Relaxed structures from a DFT study of interstitial N at the coherent twin boundary on (10-11) in Ru (P63/mmc)

They can include metastable forms and reference structures, such as a clean host or a free molecule. Learned potentials proposed many of the starting structures, and made any amorphous part.

A guest at one site (NRu252), relaxed in r2SCAN:
253
Lattice="0 -9.7272 0 9.465 4.8636 0 0 0 37.0777" pbc="T T T"
Ru 0.001 -4.644 0.793
Ru 2.705 -4.644 0.793
Ru 5.41 -4.644 0.792
Ru 8.114 -4.643 0.792
Ru 1.353 0.22 0.792
Ru 4.057 0.22 0.792
Ru 6.761 0.219 0.792
Ru 0.001 -7.263 1.133
Ru 2.705 -7.263 1.133
Ru 1.353 -2.4 1.133
Ru 4.058 -2.4 1.133
Ru 6.761 -2.399 1.133
Ru 5.41 2.464 1.133
Ru 8.113 2.464 1.133
Ru 1.353 -5.77 2.838
Ru 4.058 -5.767 2.836
Ru 6.761 -5.769 2.838
Ru 0 -0.905 2.838
Ru 2.706 -0.905 2.838
Ru 5.41 -0.905 2.838
Ru 8.113 -0.904 2.836
Ru 1.353 -8.391 3.183
Ru 0.001 -3.525 3.185
Ru 2.705 -3.525 3.185
Ru 5.411 -3.526 3.184
Ru 8.114 -3.526 3.183
Ru 4.057 1.337 3.183
Ru 6.76 1.338 3.184
Ru 0 -6.906 4.902
Ru 2.706 -6.906 4.902
Ru 5.408 -6.902 4.904
Ru 1.353 -2.037 4.903
Ru 4.06 -2.038 4.902
Ru 6.763 -2.039 4.904
Ru 8.111 2.825 4.902
Ru -0.001 -9.525 5.221
Ru 1.353 -4.654 5.224
Ru 4.058 -4.655 5.221
Ru 6.763 -4.656 5.224
Ru 2.707 0.202 5.221
Ru 5.408 0.207 5.224
Ru 8.113 0.209 5.221
Ru 1.353 -8.028 6.907
Ru 2.707 -3.167 6.925
Ru 5.414 -3.168 6.921
Ru 8.116 -3.172 6.926
Ru 4.055 1.692 6.926
Ru 6.757 1.696 6.921
Ru 9.464 1.697 6.925
Ru 0 -5.745 7.298
Ru 2.706 -5.745 7.298
Ru 5.413 -5.743 7.312
Ru 1.353 -0.882 7.313
Ru 4.06 -0.889 7.309
Ru 6.758 -0.879 7.312
Ru 8.111 3.974 7.309
Ru 0.011 -9.169 9.208
Ru 1.353 -6.924 9.163
Ru 4.066 -6.932 9.205
Ru 1.353 -4.296 9.158
Ru 4.07 -4.299 9.17
Ru 6.765 -4.312 9.2
Ru 2.709 -2.072 9.2
Ru 5.413 -2.071 9.203
Ru 8.105 -2.069 9.205
Ru 2.695 0.558 9.208
Ru 5.406 0.551 9.2
Ru 8.101 0.565 9.17
Ru 6.758 2.793 9.203
Ru 9.462 2.791 9.2
Ru 2.786 -5.721 11.027
Ru 9.385 -0.857 11.027
Ru 5.402 -5.747 11.1
Ru 1.353 -0.941 11.109
Ru 4.059 -0.89 11.099
Ru 6.769 -0.883 11.1
Ru 8.112 3.974 11.099
Ru 1.353 -8.159 11.36
Ru 2.717 -3.157 11.484
Ru 5.411 -3.159 11.49
Ru 8.076 -3.197 11.479
Ru 4.095 1.666 11.479
Ru 6.76 1.704 11.49
Ru 9.454 1.707 11.484
N 1.353 -6.344 12.277
Ru 6.758 -4.672 13.198
Ru 9.461 -4.67 13.199
Ru 4.094 -4.629 13.206
Ru 2.71 0.193 13.199
Ru 5.413 0.191 13.198
Ru 8.077 0.234 13.206
Ru 1.353 -4.598 13.288
Ru 5.398 -6.91 13.517
Ru 1.353 -2.028 13.513
Ru 4.054 -2.037 13.518
Ru 6.773 -2.047 13.517
Ru 8.117 2.827 13.518
Ru 2.799 -6.909 13.578
Ru 9.372 -2.046 13.578
Ru 0.006 -3.529 15.243
Ru 2.7 -3.529 15.243
Ru 5.406 -3.531 15.246
Ru 6.765 1.333 15.246
Ru 1.353 -8.405 15.257
Ru 8.101 -3.552 15.262
Ru 4.069 1.311 15.262
Ru 1.353 -5.776 15.643
Ru 4.056 -5.784 15.581
Ru 6.761 -5.777 15.595
Ru 2.71 -0.906 15.59
Ru 5.41 -0.913 15.595
Ru 8.115 -0.921 15.581
Ru 9.461 3.958 15.59
Ru 2.709 -7.272 17.308
Ru 1.353 -2.403 17.3
Ru 4.061 -2.403 17.307
Ru 6.763 -2.402 17.302
Ru 9.462 -2.409 17.308
Ru 5.408 2.461 17.302
Ru 8.11 2.461 17.307
Ru 8.112 -4.652 17.646
Ru 2.712 -4.647 17.644
Ru 5.411 -4.645 17.647
Ru 1.353 0.214 17.645
Ru 4.059 0.212 17.646
Ru 6.76 0.219 17.647
Ru 9.459 0.216 17.644
Ru 1.353 -6.138 19.354
Ru 4.058 -6.137 19.356
Ru 6.762 -6.139 19.355
Ru 0.002 -1.276 19.355
Ru 2.704 -1.276 19.355
Ru 5.409 -1.276 19.355
Ru 8.113 -1.274 19.356
Ru 0.001 -8.382 19.696
Ru 1.353 -3.522 19.694
Ru 4.058 -3.52 19.697
Ru 6.762 -3.52 19.696
Ru 2.705 1.345 19.696
Ru 5.409 1.343 19.696
Ru 8.113 1.343 19.697
Ru 0 -5.013 21.4
Ru 2.706 -5.013 21.4
Ru 5.41 -5.014 21.401
Ru 8.114 -5.015 21.402
Ru 1.353 -0.152 21.402
Ru 4.057 -0.151 21.402
Ru 6.761 -0.15 21.401
Ru 1.353 -7.257 21.747
Ru 4.057 -7.256 21.747
Ru 0.001 -2.392 21.747
Ru 2.705 -2.392 21.747
Ru 5.41 -2.392 21.748
Ru 8.114 -2.393 21.747
Ru 6.761 2.471 21.748
Ru 0.001 -8.741 23.466
Ru 1.353 -3.877 23.467
Ru 4.057 -3.878 23.467
Ru 6.762 -3.878 23.466
Ru 2.705 0.986 23.466
Ru 5.409 0.986 23.466
Ru 8.114 0.986 23.467
Ru 0.002 -6.123 23.786
Ru 2.704 -6.123 23.786
Ru 5.409 -6.124 23.786
Ru 1.353 -1.26 23.786
Ru 4.058 -1.26 23.786
Ru 6.762 -1.26 23.786
Ru 8.113 3.604 23.786
Ru 1.353 -7.614 25.483
Ru 4.057 -7.613 25.483
Ru 0.001 -2.75 25.483
Ru 2.705 -2.75 25.483
Ru 5.41 -2.75 25.483
Ru 8.114 -2.75 25.483
Ru 6.761 2.114 25.483
Ru 1.353 -5.036 25.873
Ru 4.058 -5.036 25.873
Ru 6.762 -5.036 25.873
Ru 0.001 -0.172 25.873
Ru 2.705 -0.172 25.873
Ru 5.409 -0.172 25.873
Ru 8.113 -0.172 25.873
Ru 1.353 -8.705 27.757
Ru 0.001 -6.465 27.757
Ru 2.705 -6.465 27.757
Ru 5.409 -6.465 27.757
Ru 0.001 -3.841 27.757
Ru 2.705 -3.841 27.757
Ru 5.409 -3.841 27.757
Ru 8.114 -3.841 27.757
Ru 1.353 -1.601 27.758
Ru 4.057 -1.601 27.757
Ru 6.762 -1.601 27.757
Ru 4.057 1.023 27.757
Ru 6.761 1.023 27.757
Ru 8.114 3.263 27.757
Ru 1.353 -5.035 29.641
Ru 4.057 -5.034 29.641
Ru 6.761 -5.035 29.641
Ru 0.001 -0.171 29.641
Ru 2.705 -0.171 29.641
Ru 5.41 -0.171 29.641
Ru 8.114 -0.171 29.641
Ru 1.353 -7.612 30.031
Ru 4.057 -7.612 30.031
Ru 0.001 -2.749 30.031
Ru 2.705 -2.749 30.031
Ru 5.409 -2.749 30.031
Ru 8.114 -2.749 30.031
Ru 6.762 2.115 30.031
Ru 0.001 -6.122 31.728
Ru 2.705 -6.122 31.728
Ru 5.41 -6.122 31.728
Ru 1.353 -1.258 31.728
Ru 4.057 -1.258 31.728
Ru 6.761 -1.258 31.728
Ru 8.114 3.605 31.728
Ru 0.001 -8.739 32.048
Ru 1.353 -3.875 32.048
Ru 4.057 -3.876 32.049
Ru 6.762 -3.876 32.048
Ru 2.705 0.988 32.048
Ru 5.409 0.988 32.048
Ru 8.114 0.988 32.049
Ru 1.353 -7.253 33.767
Ru 4.057 -7.253 33.767
Ru 0.001 -2.389 33.767
Ru 2.705 -2.389 33.767
Ru 5.409 -2.389 33.767
Ru 8.114 -2.389 33.767
Ru 6.761 2.474 33.767
Ru 0.001 -5.011 34.113
Ru 2.705 -5.011 34.113
Ru 5.409 -5.011 34.113
Ru 8.114 -5.011 34.113
Ru 1.353 -0.147 34.113
Ru 4.057 -0.147 34.113
Ru 6.761 -0.147 34.113
Ru 0.001 -8.379 35.818
Ru 1.353 -3.515 35.817
Ru 4.057 -3.516 35.817
Ru 6.761 -3.516 35.818
Ru 2.705 1.348 35.818
Ru 5.41 1.348 35.818
Ru 8.114 1.348 35.817
Ru 1.353 -6.134 36.159
Ru 4.057 -6.135 36.159
Ru 6.762 -6.135 36.159
Ru 0.001 -1.271 36.158
Ru 2.705 -1.271 36.158
Ru 5.409 -1.271 36.159
Ru 8.114 -1.271 36.159

A guest at one site (NRu252), relaxed in r2SCAN:
253
Lattice="0 -9.7272 0 9.465 4.8636 0 0 0 37.0777" pbc="T T T"
Ru 8.11 -4.65 0.788
Ru 0.001 -4.647 0.799
Ru 2.704 -4.601 0.763
Ru 5.408 -4.647 0.799
Ru 1.344 0.208 0.784
Ru 4.065 0.208 0.784
Ru 6.764 0.213 0.788
Ru 2.704 -7.24 1.022
Ru 1.35 -2.39 1.136
Ru 4.059 -2.39 1.136
Ru 6.759 -2.406 1.134
Ru 9.426 -2.41 1.102
Ru 5.448 2.454 1.102
Ru 8.115 2.458 1.134
Ru 6.755 -5.765 2.845
Ru 1.248 -5.716 2.811
Ru 4.161 -5.716 2.811
Ru 2.704 -0.914 2.846
Ru 5.412 -0.924 2.842
Ru 8.119 -0.901 2.845
Ru 9.462 3.939 2.842
N 2.704 -7.065 3.042
Ru 1.253 -8.443 3.236
Ru 2.704 -3.512 3.201
Ru 5.413 -3.505 3.206
Ru 8.119 -3.529 3.201
Ru 4.156 1.284 3.236
Ru 6.755 1.335 3.201
Ru 9.461 1.358 3.206
Ru 1.349 -2.051 4.926
Ru 4.06 -2.051 4.926
Ru 6.759 -2.036 4.928
Ru 8.114 2.828 4.928
Ru 2.704 -6.927 5.043
Ru 5.45 -6.893 4.959
Ru 9.424 -2.029 4.959
Ru 0 -9.518 5.239
Ru 5.409 0.209 5.239
Ru 6.764 -4.653 5.252
Ru 1.345 -4.646 5.257
Ru 4.064 -4.646 5.257
Ru 2.704 0.163 5.276
Ru 8.11 0.211 5.252
Ru 1.355 -8.029 6.948
Ru 2.704 -3.17 6.95
Ru 4.054 1.698 6.948
Ru 5.414 -3.166 6.95
Ru 8.115 -3.173 6.957
Ru 6.759 1.691 6.957
Ru 9.46 1.697 6.95
Ru 5.415 -5.737 7.349
Ru 1.348 -0.883 7.344
Ru 4.061 -0.883 7.344
Ru 9.459 -0.873 7.349
Ru 2.704 -5.729 7.365
Ru 6.764 -0.887 7.35
Ru 8.11 3.977 7.35
Ru 1.349 -6.944 9.231
Ru 4.06 -6.944 9.231
Ru 1.351 -4.318 9.231
Ru 4.058 -4.318 9.231
Ru 6.761 -4.32 9.233
Ru 9.46 -4.321 9.239
Ru 0 -2.079 9.229
Ru 2.704 -2.076 9.228
Ru 5.409 -2.079 9.229
Ru 8.113 -2.079 9.231
Ru 2.704 0.546 9.235
Ru 5.414 0.542 9.239
Ru 8.113 0.544 9.233
Ru 6.761 2.785 9.231
Ru 2.704 -5.75 11.113
Ru 0.001 -5.747 11.115
Ru 5.408 -5.747 11.115
Ru 1.353 -0.885 11.115
Ru 4.056 -0.885 11.115
Ru 6.761 -0.885 11.116
Ru 8.113 3.979 11.116
Ru 1.352 -8.034 11.506
Ru 0 -3.17 11.507
Ru 2.704 -3.17 11.505
Ru 5.409 -3.17 11.507
Ru 8.113 -3.17 11.506
Ru 4.057 1.694 11.506
Ru 6.761 1.694 11.506
Ru 0 -9.523 13.202
Ru 1.352 -4.66 13.202
Ru 4.057 -4.66 13.202
Ru 6.761 -4.661 13.203
Ru 2.704 0.203 13.202
Ru 5.409 0.204 13.202
Ru 8.113 0.203 13.203
Ru 0 -6.906 13.523
Ru 2.704 -6.906 13.523
Ru 5.409 -6.906 13.523
Ru 1.352 -2.043 13.523
Ru 4.057 -2.043 13.523
Ru 6.761 -2.043 13.523
Ru 8.113 2.821 13.523
Ru 1.352 -8.392 15.242
Ru 0 -3.529 15.241
Ru 2.704 -3.529 15.241
Ru 5.409 -3.529 15.241
Ru 8.113 -3.529 15.242
Ru 4.057 1.335 15.242
Ru 6.761 1.335 15.242
Ru 1.352 -5.771 15.587
Ru 4.057 -5.771 15.587
Ru 6.761 -5.77 15.588
Ru 0 -0.907 15.588
Ru 2.704 -0.907 15.588
Ru 5.409 -0.907 15.588
Ru 8.113 -0.907 15.588
Ru 0 -7.265 17.292
Ru 2.704 -7.265 17.292
Ru 1.352 -2.402 17.293
Ru 4.057 -2.402 17.293
Ru 6.761 -2.402 17.292
Ru 5.409 2.462 17.292
Ru 8.113 2.462 17.292
Ru 0 -4.646 17.633
Ru 2.704 -4.646 17.633
Ru 5.409 -4.646 17.633
Ru 8.113 -4.646 17.633
Ru 1.352 0.217 17.633
Ru 4.057 0.217 17.633
Ru 6.761 0.217 17.633
Ru 1.352 -6.136 19.344
Ru 4.057 -6.136 19.344
Ru 6.761 -6.137 19.344
Ru 0 -1.273 19.344
Ru 2.704 -1.273 19.344
Ru 5.409 -1.273 19.344
Ru 8.113 -1.273 19.344
Ru 0 -8.381 19.685
Ru 1.352 -3.517 19.685
Ru 4.057 -3.517 19.685
Ru 6.761 -3.517 19.685
Ru 2.704 1.346 19.685
Ru 5.409 1.346 19.685
Ru 8.113 1.346 19.685
Ru 0 -5.012 21.39
Ru 2.704 -5.012 21.39
Ru 5.409 -5.012 21.39
Ru 8.113 -5.012 21.39
Ru 1.352 -0.148 21.39
Ru 4.057 -0.148 21.39
Ru 6.761 -0.149 21.39
Ru 1.352 -7.254 21.736
Ru 4.057 -7.254 21.736
Ru 0 -2.39 21.736
Ru 2.704 -2.391 21.736
Ru 5.409 -2.39 21.736
Ru 8.113 -2.391 21.736
Ru 6.761 2.473 21.736
Ru 0 -8.74 23.454
Ru 1.352 -3.876 23.455
Ru 4.057 -3.876 23.455
Ru 6.761 -3.876 23.455
Ru 2.704 0.987 23.454
Ru 5.409 0.987 23.454
Ru 8.113 0.987 23.455
Ru 0 -6.123 23.775
Ru 2.704 -6.123 23.775
Ru 5.409 -6.123 23.775
Ru 1.352 -1.259 23.775
Ru 4.057 -1.259 23.775
Ru 6.761 -1.259 23.775
Ru 8.113 3.605 23.775
Ru 1.352 -7.612 25.472
Ru 4.057 -7.612 25.472
Ru 0 -2.749 25.471
Ru 2.704 -2.749 25.472
Ru 5.409 -2.749 25.471
Ru 8.113 -2.749 25.472
Ru 6.761 2.114 25.472
Ru 1.352 -5.035 25.862
Ru 4.057 -5.035 25.862
Ru 6.761 -5.035 25.862
Ru 0 -0.171 25.862
Ru 2.704 -0.171 25.862
Ru 5.409 -0.171 25.862
Ru 8.113 -0.172 25.862
Ru 1.353 -8.704 27.746
Ru 0.001 -6.463 27.745
Ru 2.704 -6.464 27.745
Ru 5.408 -6.463 27.745
Ru 0 -3.84 27.746
Ru 2.704 -3.841 27.746
Ru 5.409 -3.84 27.746
Ru 8.113 -3.84 27.746
Ru 1.353 -1.6 27.747
Ru 4.056 -1.6 27.747
Ru 6.761 -1.601 27.747
Ru 4.056 1.023 27.746
Ru 6.761 1.023 27.746
Ru 8.112 3.263 27.747
Ru 1.353 -5.033 29.631
Ru 4.056 -5.033 29.631
Ru 6.761 -5.034 29.63
Ru 0 -0.171 29.63
Ru 2.704 -0.171 29.631
Ru 5.409 -0.171 29.63
Ru 8.113 -0.17 29.63
Ru 1.353 -7.611 30.021
Ru 4.056 -7.611 30.021
Ru 0 -2.748 30.019
Ru 2.704 -2.749 30.019
Ru 5.409 -2.748 30.019
Ru 8.113 -2.748 30.02
Ru 6.761 2.116 30.02
Ru 0 -6.121 31.716
Ru 2.704 -6.121 31.718
Ru 5.409 -6.121 31.716
Ru 1.354 -1.259 31.716
Ru 4.055 -1.259 31.716
Ru 6.761 -1.259 31.716
Ru 8.113 3.605 31.716
Ru 0.001 -8.738 32.037
Ru 1.352 -3.876 32.039
Ru 4.057 -3.876 32.039
Ru 6.761 -3.875 32.038
Ru 2.704 0.989 32.039
Ru 5.408 0.989 32.037
Ru 8.113 0.988 32.038
Ru 1.351 -7.252 33.757
Ru 4.058 -7.252 33.757
Ru 2.704 -2.392 33.758
Ru 5.41 -2.389 33.757
Ru 8.112 -2.388 33.756
Ru 6.761 2.476 33.756
Ru 9.464 2.475 33.757
Ru 2.704 -5.01 34.1
Ru 5.414 -5.008 34.097
Ru 8.113 -5.01 34.102
Ru 1.35 -0.15 34.1
Ru 4.059 -0.15 34.1
Ru 6.761 -0.146 34.102
Ru 9.46 -0.144 34.097
Ru 1.349 -3.515 35.812
Ru 4.06 -3.515 35.812
Ru 6.764 -3.511 35.804
Ru 9.46 -3.522 35.805
Ru 2.704 1.333 35.79
Ru 5.414 1.342 35.805
Ru 8.11 1.353 35.804
Ru 6.758 -6.131 36.147
Ru 8.115 -1.268 36.147
Ru 1.358 -6.14 36.157
Ru 4.051 -6.14 36.157
Ru 2.704 -1.269 36.153
Ru 5.412 -1.272 36.15
Ru 9.462 3.591 36.15

A guest at one site (NRu252), relaxed in r2SCAN:
253
Lattice="0 -9.7272 0 9.465 4.8636 0 0 0 37.0777" pbc="T T T"
Ru 0 -4.653 0.804
Ru 2.704 -4.653 0.804
Ru 5.409 -4.653 0.805
Ru 8.113 -4.653 0.804
Ru 1.352 0.211 0.804
Ru 4.056 0.211 0.804
Ru 6.761 0.211 0.805
Ru 0 -7.272 1.146
Ru 2.704 -7.272 1.146
Ru 1.352 -2.408 1.146
Ru 4.056 -2.408 1.146
Ru 6.761 -2.408 1.146
Ru 5.409 2.455 1.146
Ru 8.113 2.455 1.146
Ru 1.352 -5.775 2.85
Ru 4.057 -5.775 2.85
Ru 6.761 -5.775 2.85
Ru 0 -0.912 2.85
Ru 2.704 -0.912 2.85
Ru 5.408 -0.911 2.85
Ru 8.113 -0.911 2.85
Ru 1.352 -8.396 3.196
Ru 0 -3.533 3.196
Ru 2.704 -3.533 3.196
Ru 5.409 -3.533 3.196
Ru 8.113 -3.533 3.196
Ru 4.056 1.331 3.196
Ru 6.761 1.331 3.196
Ru 0 -6.908 4.913
Ru 2.704 -6.908 4.913
Ru 5.408 -6.908 4.913
Ru 1.352 -2.045 4.913
Ru 4.056 -2.045 4.913
Ru 6.761 -2.045 4.913
Ru 8.113 2.819 4.913
Ru 0 -9.525 5.234
Ru 1.352 -4.662 5.234
Ru 4.056 -4.662 5.234
Ru 6.761 -4.662 5.234
Ru 2.704 0.202 5.234
Ru 5.409 0.202 5.234
Ru 8.113 0.202 5.234
Ru 1.352 -8.033 6.93
Ru 0 -3.17 6.931
Ru 2.704 -3.17 6.931
Ru 5.408 -3.17 6.93
Ru 8.113 -3.17 6.931
Ru 4.056 1.693 6.931
Ru 6.761 1.694 6.93
Ru 0 -5.748 7.32
Ru 2.704 -5.748 7.32
Ru 5.408 -5.747 7.32
Ru 1.352 -0.883 7.32
Ru 4.056 -0.884 7.319
Ru 6.761 -0.884 7.32
Ru 8.113 3.979 7.319
Ru 0 -9.179 9.202
Ru 1.352 -6.939 9.204
Ru 4.056 -6.94 9.204
Ru 1.352 -4.315 9.204
Ru 4.056 -4.316 9.205
Ru 6.761 -4.315 9.202
Ru 0 -2.075 9.204
Ru 2.704 -2.075 9.204
Ru 5.408 -2.075 9.203
Ru 8.113 -2.076 9.204
Ru 2.704 0.548 9.202
Ru 5.409 0.549 9.202
Ru 8.113 0.548 9.205
Ru 6.761 2.788 9.203
Ru -0.001 -5.743 11.088
Ru 2.705 -5.743 11.088
Ru 5.409 -5.743 11.087
Ru 1.352 -0.879 11.086
Ru 4.057 -0.878 11.086
Ru 6.761 -0.879 11.087
Ru 8.112 3.985 11.086
Ru 1.352 -8.027 11.478
Ru 0 -3.165 11.477
Ru 2.704 -3.165 11.477
Ru 5.408 -3.165 11.476
Ru 8.112 -3.165 11.477
Ru 4.057 1.699 11.477
Ru 6.761 1.698 11.476
Ru 0 -9.515 13.174
Ru 1.352 -4.652 13.173
Ru 4.056 -4.654 13.172
Ru 6.76 -4.653 13.173
Ru 2.704 0.212 13.174
Ru 5.409 0.211 13.173
Ru 8.113 0.21 13.172
Ru 0.001 -6.901 13.496
Ru 2.704 -6.901 13.496
Ru 5.412 -6.899 13.492
Ru 1.352 -2.03 13.491
Ru 4.057 -2.035 13.494
Ru 6.758 -2.036 13.492
Ru 8.113 2.828 13.494
Ru 1.352 -8.387 15.213
Ru 2.706 -3.517 15.208
Ru 5.409 -3.518 15.213
Ru 8.107 -3.524 15.207
Ru 4.062 1.339 15.207
Ru 6.761 1.345 15.213
Ru 9.464 1.347 15.208
Ru 1.352 -5.753 15.551
Ru 4.06 -5.765 15.558
Ru 6.757 -5.761 15.557
Ru 2.706 -0.897 15.558
Ru 5.412 -0.898 15.557
Ru 8.109 -0.902 15.558
Ru 9.464 3.966 15.558
Ru 2.72 -7.262 17.267
Ru 1.352 -2.388 17.26
Ru 4.062 -2.38 17.255
Ru 6.762 -2.392 17.272
Ru 9.449 -2.398 17.267
Ru 5.407 2.471 17.272
Ru 8.107 2.484 17.255
Ru 2.731 -4.622 17.584
Ru 5.411 -4.632 17.607
Ru 8.115 -4.638 17.615
Ru 1.352 0.239 17.61
Ru 4.054 0.225 17.615
Ru 6.758 0.232 17.607
Ru 9.438 0.241 17.584
Ru 1.352 -6.098 19.133
Ru 4.069 -6.133 19.322
Ru 6.755 -6.128 19.334
Ru 2.715 -1.269 19.331
Ru 5.415 -1.265 19.334
Ru 8.1 -1.27 19.322
Ru 9.455 3.594 19.331
Ru 1.352 -3.469 19.646
Ru 4.084 -3.501 19.65
Ru 6.769 -3.512 19.674
Ru 9.462 -3.539 19.673
Ru 2.707 1.325 19.673
Ru 5.4 1.352 19.674
Ru 8.086 1.363 19.65
N 1.352 -5.95 21
Ru 5.423 -5.029 21.378
Ru 8.11 -5.023 21.395
Ru 2.838 -4.881 21.401
Ru 1.352 -0.227 21.364
Ru 4.059 -0.159 21.395
Ru 6.746 -0.165 21.378
Ru 9.331 -0.017 21.401
Ru 5.413 -2.399 21.74
Ru 6.756 2.465 21.74
Ru 4.07 -7.283 21.756
Ru 2.716 -2.374 21.752
Ru 8.099 -2.419 21.756
Ru 9.454 2.49 21.752
Ru 1.352 -7.552 21.908
Ru 1.352 -3.886 23.482
Ru 4.047 -3.897 23.488
Ru 6.758 -3.897 23.471
Ru 9.409 -3.941 23.531
Ru 2.76 0.923 23.531
Ru 5.412 0.966 23.471
Ru 8.122 0.966 23.488
Ru 2.711 -6.163 23.81
Ru 5.406 -6.14 23.785
Ru 1.352 -1.277 23.792
Ru 4.073 -1.288 23.792
Ru 6.763 -1.277 23.785
Ru 9.458 -1.299 23.81
Ru 8.096 3.575 23.792
Ru 1.352 -7.638 25.508
Ru 4.061 -7.632 25.499
Ru 2.706 -2.773 25.491
Ru 5.415 -2.76 25.503
Ru 8.108 -2.768 25.499
Ru 6.755 2.104 25.503
Ru 9.464 2.091 25.491
Ru 1.352 -5.063 25.888
Ru 4.057 -5.056 25.883
Ru 6.759 -5.048 25.886
Ru -0.001 -0.197 25.901
Ru 2.705 -0.197 25.901
Ru 5.41 -0.185 25.886
Ru 8.112 -0.192 25.883
Ru 1.352 -8.73 27.776
Ru 0.003 -6.482 27.765
Ru 2.701 -6.482 27.765
Ru 5.414 -6.481 27.775
Ru 2.706 -3.859 27.77
Ru 5.409 -3.86 27.772
Ru 8.111 -3.857 27.774
Ru 1.352 -1.626 27.791
Ru 4.059 -1.62 27.776
Ru 6.756 -1.617 27.775
Ru 4.058 1.006 27.774
Ru 6.76 1.003 27.772
Ru 9.463 1.004 27.77
Ru 8.11 3.243 27.776
Ru 6.76 -5.052 29.657
Ru 1.352 -5.05 29.652
Ru 4.056 -5.05 29.656
Ru -0.001 -0.187 29.66
Ru 2.705 -0.187 29.66
Ru 5.409 -0.188 29.657
Ru 8.113 -0.186 29.656
Ru 1.352 -7.627 30.046
Ru 4.056 -7.628 30.048
Ru -0.001 -2.764 30.044
Ru 2.705 -2.764 30.044
Ru 5.41 -2.763 30.045
Ru 8.113 -2.765 30.048
Ru 6.759 2.1 30.045
Ru 0 -6.135 31.743
Ru 2.704 -6.135 31.743
Ru 5.409 -6.136 31.743
Ru 1.352 -1.274 31.742
Ru 4.057 -1.274 31.742
Ru 6.76 -1.273 31.743
Ru 8.113 3.59 31.742
Ru 0 -8.753 32.063
Ru 1.352 -3.89 32.062
Ru 4.057 -3.891 32.063
Ru 6.761 -3.889 32.063
Ru 2.704 0.974 32.063
Ru 5.409 0.975 32.063
Ru 8.113 0.972 32.063
Ru 1.352 -7.265 33.781
Ru 4.056 -7.265 33.78
Ru 0 -2.402 33.781
Ru 2.704 -2.402 33.781
Ru 5.409 -2.402 33.781
Ru 8.113 -2.401 33.78
Ru 6.76 2.461 33.781
Ru 0 -5.023 34.127
Ru 2.704 -5.023 34.127
Ru 5.409 -5.023 34.127
Ru 8.113 -5.024 34.127
Ru 1.352 -0.16 34.127
Ru 4.056 -0.16 34.127
Ru 6.761 -0.159 34.127
Ru 0 -8.39 35.831
Ru 1.352 -3.527 35.831
Ru 4.057 -3.526 35.831
Ru 6.761 -3.527 35.831
Ru 2.704 1.337 35.831
Ru 5.408 1.337 35.831
Ru 8.113 1.337 35.831
Ru 1.352 -6.146 36.172
Ru 4.056 -6.145 36.172
Ru 6.761 -6.145 36.172
Ru 0 -1.282 36.172
Ru 2.704 -1.282 36.172
Ru 5.409 -1.282 36.172
Ru 8.113 -1.282 36.172
